Relaxed structures: Imma MgB7(001) on P-3m1 Mg3Nb6O11(0001)

1 cell of MgB7(001) on 2 of Mg3Nb6O11(0001), with [100] along [2-1-10]; the film is strained by +1.3% and +0.3% in the plane and −0.2% along its normal. The learned potential PET-MAD placed the film on the substrate, for up to three pairs of terminations. DFT then relaxed up to 6 Å on each side of the interface, with the rest of the substrate held and the rest of the film rigid, and the same atoms of each slab alone.

The interface (112 B, 34 Mg, 36 Nb and 66 O atoms), relaxed in r2SCAN+rVV10:
248
Lattice="-3.0156 5.2232 0 -9.0469 -5.2232 0 0 0 53.76" pbc="T T F"
Mg -12.016 0.022 7.246
Mg -9.067 -1.753 8.119
Mg -2.986 -1.723 8.21
O -9.043 -3.623 8.502
O -10.672 -0.798 8.505
O -1.354 -0.783 8.463
O -7.508 -0.852 8.63
O -4.574 -0.831 8.612
O -6.021 1.678 8.612
O -6.053 -3.491 8.8
O -2.987 1.759 8.811
Nb -6.027 -1.61 9.789
Nb -7.424 0.807 9.783
Nb -4.634 0.807 9.792
Nb -7.636 -4.408 9.869
Nb -1.395 0.807 9.858
Nb -3.012 3.61 9.859
O -10.53 -2.596 10.967
O -7.555 -2.606 10.983
O -4.519 -2.609 10.983
O -9.052 -0.014 10.983
O -3.011 -0.018 10.971
O -4.536 2.626 10.971
Nb -9.042 -3.614 12.132
Nb -10.667 -0.803 12.132
Nb -7.417 -0.801 12.119
Nb -4.642 -0.808 12.117
Nb -6.032 1.604 12.118
Nb -4.411 4.417 12.13
O -9.047 -1.741 13.313
O -3.016 -1.741 13.313
O -7.634 -4.408 13.421
O -6.031 -1.631 13.421
O -7.444 0.816 13.421
O -4.619 0.816 13.421
O -1.413 0.816 13.421
O -3.016 3.592 13.421
Mg -6.031 -3.482 14.139
Mg -3.016 1.741 14.139
Mg -6.031 0 14.706
Mg 0 0 14.706
Mg -9.047 -1.741 15.273
Mg -3.016 -1.741 15.273
O -9.047 -3.592 15.99
O -10.65 -0.815 15.99
O -7.444 -0.815 15.99
O -4.619 -0.815 15.99
O -1.412 -0.816 15.99
O -6.031 1.631 15.99
O -6.031 -3.482 16.099
O -3.016 1.741 16.099
Nb -7.649 -4.416 17.287
Nb -6.031 -1.614 17.287
Nb -7.429 0.807 17.287
Nb -4.634 0.807 17.287
Nb -1.397 0.807 17.287
Nb -3.016 3.61 17.287
O -7.539 -2.612 18.428
O -4.523 -2.612 18.428
O -9.047 0 18.428
O -3.016 0 18.428
O -4.523 2.612 18.428
O -1.508 2.612 18.428
Nb -9.047 -3.609 19.57
Nb -10.665 -0.807 19.57
Nb -7.429 -0.807 19.57
Nb -4.634 -0.807 19.57
Nb -1.397 -0.807 19.57
Nb -6.031 1.614 19.57
O -9.047 -1.741 20.758
O -3.016 -1.741 20.758
O -7.634 -4.408 20.867
O -6.031 -1.631 20.867
O -7.444 0.816 20.867
O -4.619 0.816 20.867
O -1.413 0.816 20.867
O -3.016 3.592 20.867
Mg -6.031 -3.482 21.584
Mg -3.016 1.741 21.584
Mg -6.031 0 22.151
Mg 0 0 22.151
Mg -9.047 -1.741 22.718
Mg -3.016 -1.741 22.718
O -9.047 -3.592 23.435
O -10.65 -0.815 23.435
O -7.444 -0.815 23.435
O -4.619 -0.815 23.435
O -1.412 -0.816 23.435
O -6.031 1.631 23.435
O -6.031 -3.482 23.544
O -3.016 1.741 23.544
Nb -6.035 -1.625 24.729
Nb -10.659 0.805 24.733
Nb -7.435 0.802 24.73
Nb -4.628 0.814 24.729
Nb -1.404 0.813 24.739
Nb -3.014 3.627 24.746
O -10.545 -2.613 25.83
O -9.034 -0.014 25.841
O -3.032 -0.011 25.846
O -4.538 2.624 25.841
O -7.538 -2.631 25.85
O -4.527 -2.613 25.862
Nb -7.446 -0.838 27.01
Nb -4.638 -0.798 27.005
Nb -6.022 1.621 27.004
Nb -9.079 -3.654 27.073
Nb -10.657 -0.852 27.103
Nb -1.414 -0.796 27.09
O -9.045 -1.794 28.069
O -3.03 3.434 28.128
O -3.054 -1.72 28.191
O -10.562 0.835 28.153
O -7.446 0.808 28.216
O -1.53 0.837 28.247
O -6.018 -1.606 28.327
O -4.643 0.809 28.324
Mg -9.031 1.706 28.963
Mg -3.06 1.754 29.119
Mg -6.045 0.031 29.637
Mg -3.145 -1.692 30.155
Mg -7.861 -2.34 31.187
B -6.989 1.568 31.189
B -3.968 3.233 31.182
B -7.844 0.056 31.263
B -8.766 1.578 31.269
B -2.323 3.257 31.303
B -3.139 4.639 31.386
B -4.717 -0.62 31.776
B -3.258 0.209 31.753
B -4.734 -2.368 32.127
B -1.738 -0.643 32.073
B -6.226 0.259 32.139
B -3.219 1.915 32.101
B -10.737 -0.649 32.335
B -9.226 0.252 32.376
B -6.219 1.981 32.763
B -4.747 2.803 32.751
B -6.151 -3.208 32.908
B -7.656 -0.562 32.914
B -0.264 0.23 32.86
B -1.745 2.769 32.858
B -9.436 -3.363 33.411
B -7.502 -2.236 33.465
B -3.329 2.558 33.82
B -4.265 4.177 33.814
Mg -3.882 -0.381 33.891
B -6.668 0.636 33.858
B -7.612 2.264 33.853
B -2.49 4.124 33.93
B -8.458 0.695 33.963
Mg -7.727 -4.131 34.499
Mg -9.25 -1.487 34.487
B -6.979 -1.936 35.141
B -0.933 1.546 35.129
B -6.117 -0.364 35.249
B -1.788 -0.027 35.237
B -2.724 1.596 35.236
B -5.19 -1.989 35.255
Mg -5.395 2.276 35.428
B -10.958 -0.766 35.639
B -9.018 0.369 35.637
B -6.193 -3.198 36.204
B -7.66 -0.629 36.2
B -0.253 0.232 36.2
B -1.723 2.798 36.203
B -4.715 -0.638 36.356
B -3.2 0.238 36.359
B -9.239 -3.251 36.767
B -7.725 -2.373 36.767
B -4.778 -2.381 36.924
B -1.67 -0.586 36.921
B -6.244 0.183 36.921
B -3.137 1.982 36.926
B -6.431 1.845 37.486
B -4.5 2.979 37.485
Mg -9.966 -0.216 37.673
B -6.324 -2.645 37.885
B -7.265 -1.02 37.882
B -0.651 0.622 37.883
B -1.59 2.244 37.886
B -5.472 -1.069 37.99
B -2.442 0.672 37.988
Mg -3.202 -1.506 38.583
Mg -4.712 1.106 38.582
B -6.981 1.544 39.171
B -3.95 3.282 39.174
B -7.832 -0.03 39.277
B -8.773 1.592 39.279
B -2.157 3.233 39.279
B -3.095 4.854 39.272
Mg -8.475 -2.833 39.488
B -4.926 -0.766 39.676
B -2.987 0.369 39.674
B -4.738 -2.425 40.24
B -1.628 -0.629 40.237
B -6.284 0.232 40.237
B -3.177 2.025 40.241
B -10.746 -0.638 40.393
B -9.231 0.238 40.396
B -6.223 1.972 40.804
B -4.709 2.85 40.804
B -6.152 -3.242 40.963
B -7.701 -0.586 40.958
B -0.213 0.183 40.958
B -1.762 2.843 40.961
B -9.447 -3.378 41.523
B -7.515 -2.244 41.522
Mg -3.934 -0.216 41.71
B -6.688 0.61 41.917
B -7.632 2.253 41.919
B -3.296 2.567 41.919
B -4.244 4.211 41.918
B -8.481 0.672 42.022
B -2.45 4.154 42.021
Mg -7.734 -4.097 42.636
Mg -9.246 -1.494 42.576
B -6.947 -1.924 43.202
B -0.966 1.526 43.201
Mg -5.473 2.413 43.21
B -5.164 -1.981 43.338
B -6.101 -0.36 43.325
B -1.808 -0.043 43.34
B -2.743 1.579 43.326
B -10.933 -0.736 43.712
B -9.052 0.349 43.715
B -7.669 -0.586 44.239
B -1.764 2.822 44.238
B -6.152 -3.229 44.268
B -0.236 0.186 44.269
B -4.696 -0.619 44.443
B -3.222 0.234 44.443
B -9.221 -3.251 44.778
B -7.729 -2.385 44.778
B -6.269 0.263 45.043
B -3.199 2.034 45.042
B -4.705 -2.378 45.08
B -1.694 -0.641 45.082
B -6.202 2.025 45.347
B -4.759 2.859 45.346
Mg -9.692 -0.74 45.727
B -6.319 -2.479 45.799
B -0.799 0.705 45.803
B -7.196 -1.063 45.86
B -1.586 2.177 45.864
B -5.508 -1.061 45.977
B -2.434 0.715 45.978
Mg -4.616 0.941 46.599

The strained slab of Imma MgB7(001) alone (112 B and 16 Mg atoms), relaxed in r2SCAN+rVV10:
128
Lattice="-3.0156 5.2232 0 -9.0469 -5.2232 0 0 0 30.24" pbc="T T F"
Mg -3.178 -1.53 6.886
B -6.962 1.609 7.703
B -4.003 3.316 7.703
B -8.673 1.59 7.793
B -3.131 4.788 7.794
Mg -8.102 -3.446 7.919
B -7.788 0.22 7.931
B -2.387 3.337 7.93
B -4.692 -0.581 8.368
B -3.242 0.256 8.368
B -6.19 0.268 8.627
B -3.228 1.977 8.627
B -4.726 -2.314 8.667
B -1.723 -0.582 8.666
B -10.748 -0.637 8.896
B -9.213 0.251 8.896
B -6.203 2.02 9.291
B -4.739 2.865 9.291
B -6.144 -3.174 9.438
B -7.645 -0.6 9.413
B -0.27 0.216 9.438
B -1.748 2.803 9.412
B -9.445 -3.355 9.97
B -7.51 -2.239 9.97
B -6.68 0.653 10.37
B -7.605 2.267 10.371
B -3.316 2.595 10.372
B -4.252 4.203 10.371
Mg -4.133 0.13 10.451
B -8.452 0.703 10.495
B -2.472 4.151 10.495
Mg -9.238 -1.474 11.039
Mg -7.729 -4.101 11.079
B -6.976 -1.93 11.673
B -0.932 1.558 11.674
B -5.191 -1.984 11.776
B -6.127 -0.358 11.783
B -1.782 -0.014 11.775
B -2.716 1.613 11.787
Mg -5.607 2.67 11.974
B -10.955 -0.752 12.178
B -9.015 0.384 12.176
B -6.19 -3.183 12.743
B -7.657 -0.615 12.739
B -0.25 0.247 12.74
B -1.72 2.813 12.742
B -4.712 -0.623 12.895
B -3.197 0.253 12.899
B -9.236 -3.236 13.306
B -7.722 -2.358 13.306
B -4.775 -2.366 13.463
B -1.667 -0.572 13.46
B -6.241 0.198 13.461
B -3.134 1.996 13.466
B -6.428 1.859 14.025
B -4.497 2.993 14.024
Mg -9.963 -0.202 14.212
B -6.321 -2.63 14.424
B -7.262 -1.006 14.421
B -0.648 0.637 14.422
B -1.587 2.259 14.426
B -5.469 -1.054 14.529
B -2.439 0.687 14.527
Mg -3.2 -1.491 15.122
Mg -4.71 1.121 15.121
B -6.979 1.559 15.71
B -3.947 3.297 15.713
B -7.829 -0.015 15.816
B -8.77 1.607 15.819
B -2.154 3.248 15.818
B -3.092 4.869 15.811
Mg -8.472 -2.818 16.027
B -4.923 -0.752 16.215
B -2.984 0.384 16.213
B -4.735 -2.41 16.779
B -1.625 -0.615 16.776
B -6.281 0.247 16.777
B -3.174 2.04 16.78
B -10.743 -0.623 16.932
B -9.228 0.253 16.936
B -6.22 1.987 17.343
B -4.706 2.865 17.343
B -6.149 -3.227 17.502
B -7.698 -0.572 17.497
B -0.21 0.198 17.497
B -1.759 2.857 17.5
B -9.444 -3.364 18.062
B -7.512 -2.23 18.061
Mg -3.931 -0.202 18.249
B -6.685 0.625 18.456
B -7.629 2.267 18.459
B -3.293 2.581 18.458
B -4.241 4.226 18.457
B -8.478 0.686 18.561
B -2.447 4.169 18.56
Mg -9.243 -1.479 19.115
Mg -7.731 -4.082 19.175
B -6.944 -1.909 19.741
B -0.963 1.541 19.74
Mg -5.47 2.428 19.749
B -5.161 -1.966 19.877
B -6.098 -0.345 19.864
B -1.805 -0.029 19.879
B -2.74 1.593 19.865
B -10.93 -0.722 20.252
B -9.049 0.364 20.254
B -6.148 -3.214 20.807
B -7.666 -0.571 20.778
B -0.233 0.201 20.808
B -1.761 2.837 20.777
B -4.693 -0.605 20.982
B -3.219 0.249 20.983
B -9.218 -3.237 21.317
B -7.726 -2.371 21.317
B -4.702 -2.364 21.619
B -1.691 -0.626 21.621
B -6.265 0.278 21.583
B -3.196 2.049 21.581
B -6.199 2.04 21.886
B -4.756 2.874 21.885
B -6.316 -2.464 22.339
Mg -9.689 -0.726 22.266
B -0.796 0.72 22.342
B -7.193 -1.048 22.399
B -1.583 2.191 22.404
B -5.505 -1.046 22.516
B -2.431 0.73 22.517
Mg -4.613 0.955 23.138
